Relaxed surfaces of HfLuN2 (R-3m)

Miller indices refer to the conventional cell with roughly a = 3.3 Å, c = 16.0 Å. A slab's termination, or an adsorbate's site, needn't be the most stable one. Unless it was free, the lattice is the bulk crystal's, which may come from another functional.

A (10-14) slab (7 Hf, 7 Lu and 14 N atoms), relaxed in r2SCAN:
28
Lattice="3.2547 0 0 0 6.54 0 0 0 29.1695" pbc="T T F"
N 0 3.381 7.644
Lu 1.627 1.647 7.695
N 0 6.473 7.688
Hf 1.627 4.922 7.811
N 1.627 4.961 9.9
Hf 0 0.034 10.001
N 1.627 1.587 9.957
Lu 0 3.244 10.008
N 0 0.039 12.263
Hf 1.627 1.612 12.253
Lu 1.627 4.897 12.264
N 0 3.199 12.351
N 1.627 1.672 14.545
Hf 0 3.239 14.585
N 1.627 4.807 14.625
Lu 0 6.509 14.585
N 0 3.28 16.819
Lu 1.627 1.582 16.906
Hf 1.627 4.866 16.916
N 0 6.44 16.906
Lu 0 3.235 19.162
N 1.627 4.892 19.212
Hf 0 6.445 19.168
N 1.627 1.518 19.27
Hf 1.627 1.557 21.358
N 0 0.006 21.481
N 0 3.098 21.526
Lu 1.627 4.832 21.474

A (10-17) slab (14 Hf, 14 Lu and 28 N atoms), relaxed in r2SCAN:
56
Lattice="6.5094 0 0 -1.6273 8.4796 0 0 0 27.6941" pbc="T T F"
Lu 0.002 4.761 7.611
N 1.524 3.342 8.23
N 4.985 3.346 8.24
Hf 3.25 2.056 8.631
Hf 0.003 1.877 8.736
N 4.866 0.439 8.937
N 1.653 0.482 8.993
Lu 1.629 7.321 9.305
Lu 4.872 7.273 9.347
N -0.001 5.607 9.784
N 3.256 5.681 9.959
Hf 1.663 4.198 10.261
Hf 4.852 4.189 10.265
N -0.001 2.572 10.704
N 3.259 2.595 10.654
Lu 1.638 0.938 11.24
Lu 4.871 0.935 11.236
N 1.624 7.81 11.629
N 4.887 7.81 11.639
Hf 0.005 6.285 12.023
Hf 3.252 6.319 12.074
N 1.628 4.768 12.457
N 4.882 4.767 12.451
Lu 0.003 3.147 12.972
Lu 3.253 3.157 12.957
N 1.628 1.537 13.468
N 4.883 1.542 13.467
Hf -1.624 8.478 13.842
Hf 3.251 0.001 13.852
N -0.001 6.943 14.226
N 3.254 6.937 14.228
Lu 1.625 5.333 14.722
Lu 4.883 5.323 14.737
N -0.001 3.711 15.237
N 3.255 3.712 15.243
Hf 4.885 2.161 15.62
Hf 1.622 2.194 15.671
N 0.004 0.67 16.066
N 3.25 0.67 16.055
Lu -0.011 7.541 16.454
Lu 3.266 7.544 16.458
N 1.628 5.907 16.99
N 4.877 5.885 17.04
Hf -0.036 4.281 17.433
Hf 3.285 4.291 17.429
N 4.881 2.798 17.736
N 1.628 2.873 17.91
Lu 3.265 1.207 18.347
Lu -0.002 1.158 18.389
N -0.025 7.998 18.701
N 3.271 8.041 18.757
Hf 1.624 6.602 18.959
Hf 4.887 6.424 19.063
N 0.103 5.137 19.464
N 3.151 5.134 19.455
Lu 1.625 3.718 20.084
